Relaxed structures: Fm-3m NdS(100) on P42/mnm SnO2(110)

5 cells of NdS(100) on 4 of SnO2(110), with [031] along [1-12]; the film is strained by +4.8% and +0.0% in the plane and −0.5% along its normal. The learned potential PET-MAD placed the film on the substrate, for up to three pairs of terminations. DFT then relaxed up to 6 Å on each side of the interface, with the rest of the substrate held and the rest of the film rigid, and the same atoms of each slab alone.

The interface (25 Nd, 96 O, 25 S and 48 Sn atoms), relaxed in r2SCAN+rVV10:
194
Lattice="6.4097 6.7203 0 -6.4097 6.7203 0 0 0 48" pbc="T T F"
O -0.001 0 7.068
O -3.206 6.721 7.068
O -0.001 6.721 7.068
O 3.204 6.721 7.068
O -1.602 2.111 8.241
O 1.602 2.111 8.241
O -1.603 4.6 8.239
O 1.602 4.6 8.239
Sn -4.808 6.716 8.234
Sn -1.603 6.716 8.234
Sn 1.602 6.716 8.234
Sn 4.807 6.716 8.234
O -1.602 8.831 8.241
O 1.602 8.831 8.241
O -1.603 11.32 8.239
O 1.602 11.32 8.239
Sn -0.001 3.356 8.504
Sn -3.206 10.076 8.504
Sn -0.001 10.076 8.504
Sn 3.204 10.076 8.504
O -3.203 6.716 9.681
O 0.001 6.716 9.681
O 3.206 6.716 9.681
O 0.001 13.437 9.681
O -0.001 3.359 10.497
O 3.204 3.359 10.497
O 0 10.08 10.497
O 3.204 10.08 10.497
Sn -3.205 6.718 11.728
Sn 0 6.718 11.728
Sn 3.205 6.718 11.728
Sn 0 13.438 11.728
Sn -1.603 3.358 11.817
Sn 1.602 3.358 11.817
O -4.807 5.403 11.776
O -1.602 5.403 11.776
O 1.602 5.403 11.776
O 4.807 5.403 11.776
O -4.807 8.033 11.774
O -1.602 8.033 11.774
O 1.602 8.033 11.774
O 4.807 8.033 11.774
Sn -1.603 10.078 11.817
Sn 1.602 10.078 11.817
O -3.205 3.36 13.074
O 0 3.36 13.074
O 3.205 3.36 13.074
O 0 10.08 13.074
O 0 0 13.821
O -3.205 6.72 13.821
O 0 6.72 13.821
O 3.205 6.72 13.821
O -1.602 2.054 15.128
O 1.602 2.054 15.128
Sn -3.205 3.36 15.128
Sn 0 3.36 15.128
Sn 3.205 3.36 15.128
O -1.602 4.666 15.128
O 1.602 4.666 15.128
Sn -4.807 6.72 15.128
Sn -1.602 6.72 15.128
Sn 1.602 6.72 15.128
Sn 4.807 6.72 15.128
O -1.602 8.774 15.128
O 1.602 8.774 15.128
Sn 0 10.08 15.128
O -1.602 11.386 15.128
O 1.602 11.386 15.128
O 0 0 16.434
O -3.205 6.72 16.434
O 0 6.72 16.434
O 3.205 6.72 16.434
O -3.205 3.36 17.182
O 0 3.36 17.182
O 3.205 3.36 17.182
O 0 10.08 17.182
Sn 0 0 18.488
Sn -1.602 3.36 18.488
Sn 1.602 3.36 18.488
O -4.807 5.414 18.488
O -1.602 5.414 18.488
O 1.602 5.414 18.488
O 4.807 5.414 18.488
Sn -3.205 6.72 18.488
Sn 0 6.72 18.488
Sn 3.205 6.72 18.488
O -4.807 8.026 18.488
O -1.602 8.026 18.488
O 1.602 8.026 18.488
O 4.807 8.026 18.488
Sn -1.602 10.08 18.488
Sn 1.602 10.08 18.488
O -3.205 3.36 19.794
O 0 3.36 19.794
O 3.205 3.36 19.794
O 0 10.08 19.794
O 0 0 20.542
O -3.205 6.72 20.542
O 0 6.72 20.542
O 3.205 6.72 20.542
O -1.562 2.062 21.805
Sn 0.006 3.38 21.818
Sn 3.211 3.373 21.816
Sn -4.819 6.726 21.841
Sn 1.575 6.739 21.823
Sn 4.829 6.733 21.805
O -1.613 8.778 21.847
O 1.595 8.787 21.845
O 1.603 2.065 21.857
O -1.606 4.679 21.881
O 1.605 4.689 21.866
Sn -1.604 6.73 21.866
Sn 0 10.081 21.88
Sn 3.219 10.062 21.87
O -1.593 11.405 21.86
O 1.612 11.384 21.922
O 3.219 6.903 23.065
O -0.003 0.014 23.196
O -3.259 6.68 23.19
O -0.011 6.785 23.197
O 3.222 3.411 23.84
O 0.008 3.416 23.881
O 3.312 9.871 23.936
O -0.009 10.021 23.962
Sn 3.258 6.871 25.022
Sn 1.64 3.545 25.099
O 1.749 5.586 25.064
Sn -1.511 3.384 25.197
O 4.685 5.474 25.166
Sn -3.308 6.879 25.214
Sn -1.662 10.155 25.219
Sn -0.03 6.856 25.335
O -4.844 8.214 25.294
O -1.82 8.152 25.289
Sn 1.619 10.328 25.344
Sn 0.03 13.356 25.29
O -1.741 5.463 25.356
O 4.916 8.036 25.534
O 2.217 8.204 26.105
O 3.117 3.594 26.548
O 0.205 3.909 26.556
O -0.221 10.056 26.65
O -2.514 3.427 26.944
O -3.595 6.319 27.135
Nd -1.708 5.272 27.882
Nd 3.361 8.353 28.179
Nd 1.926 4.098 28.361
Nd -5.328 6.705 28.545
Nd -0.574 9.574 28.75
S 4.614 5.582 28.906
S 0.786 6.839 28.953
S -0.392 2.493 29.106
S 2.005 10.752 29.142
S -3.098 8.414 29.152
S -5.621 6.794 31.744
Nd -0.507 2.779 31.843
S 2.047 4.16 31.754
S -1.781 5.469 31.77
Nd 4.609 5.519 31.787
Nd 0.766 6.831 31.802
S 3.332 8.166 31.767
S -0.515 9.534 31.791
Nd -3.07 8.156 31.879
Nd 2.078 10.845 31.889
S -0.505 2.797 34.692
Nd 2.059 4.141 34.692
Nd -1.786 5.485 34.692
S 4.623 5.485 34.692
Nd -5.632 6.829 34.692
S 0.777 6.829 34.692
S -3.068 8.173 34.692
Nd 3.341 8.173 34.692
Nd -0.505 9.517 34.692
S 2.059 10.861 34.692
Nd -0.502 2.805 37.633
S 2.061 4.147 37.612
S -1.785 5.491 37.612
Nd 4.625 5.493 37.633
S -5.631 6.835 37.612
Nd 0.78 6.837 37.633
Nd -3.066 8.181 37.633
S 3.343 8.179 37.612
S -0.503 9.524 37.612
Nd 2.062 10.869 37.633
Nd 2.062 4.147 40.419
Nd -1.784 5.491 40.419
Nd -5.629 6.835 40.419
Nd 3.344 8.179 40.419
Nd -0.502 9.523 40.419
S -0.499 2.801 40.67
S 4.628 5.489 40.67
S 0.782 6.833 40.67
S -3.063 8.177 40.67
S 2.064 10.865 40.67

The strained slab of Fm-3m NdS(100) alone (25 Nd and 25 S atoms), relaxed in r2SCAN+rVV10:
50
Lattice="6.4097 6.7203 0 -6.4097 6.7203 0 0 0 25.6" pbc="T T F"
S -0.518 2.826 6.964
S 4.61 5.514 6.964
S 0.764 6.859 6.964
S -3.082 8.203 6.964
S 2.046 10.891 6.964
Nd 2.046 4.17 7.259
Nd -1.8 5.515 7.259
Nd -5.646 6.859 7.259
Nd 3.328 8.203 7.259
Nd -0.518 9.547 7.259
Nd -0.518 2.825 9.904
Nd 4.609 5.514 9.904
Nd 0.763 6.858 9.904
Nd -3.083 8.202 9.904
Nd 2.045 10.89 9.904
S 2.045 4.17 9.993
S -1.8 5.513 9.993
S -5.646 6.857 9.993
S 3.327 8.202 9.993
S -0.519 9.546 9.993
S -0.518 2.823 12.802
Nd 2.046 4.167 12.802
Nd -1.8 5.511 12.802
S 4.609 5.511 12.802
Nd -5.646 6.855 12.802
S 0.764 6.855 12.802
S -3.082 8.199 12.802
Nd 3.327 8.199 12.802
Nd -0.518 9.543 12.802
S 2.046 10.887 12.802
Nd -0.516 2.831 15.743
S 2.047 4.173 15.721
S -1.799 5.517 15.721
Nd 4.612 5.519 15.743
S -5.644 6.861 15.721
Nd 0.766 6.863 15.743
Nd -3.08 8.207 15.743
S 3.329 8.205 15.721
S -0.517 9.549 15.721
Nd 2.048 10.895 15.743
Nd 2.048 4.173 18.529
Nd -1.797 5.517 18.529
Nd -5.643 6.861 18.529
Nd 3.33 8.205 18.529
Nd -0.515 9.549 18.529
S -0.513 2.826 18.779
S 4.614 5.515 18.779
S 0.769 6.859 18.779
S -3.077 8.203 18.779
S 2.05 10.891 18.779
